Relaxed crystal structures

LiV4N5 (C2/m), relaxed in PBEsol:
{"group": "C2/m", "cell": {"a": 9.424, "b": 2.863, "c": 7.038, "beta": 119.54}, "sites": [["Li", "2a", 0, 0, 0], ["V", "4i", 0.7889, 0, 0.1865], ["V", "4i", 0.5853, 0, 0.3754], ["N", "2c", 0, 0, 0.5], ["N", "4i", 0.2033, 0, 0.3081], ["N", "4i", 0.399, 0, 0.0972]]}
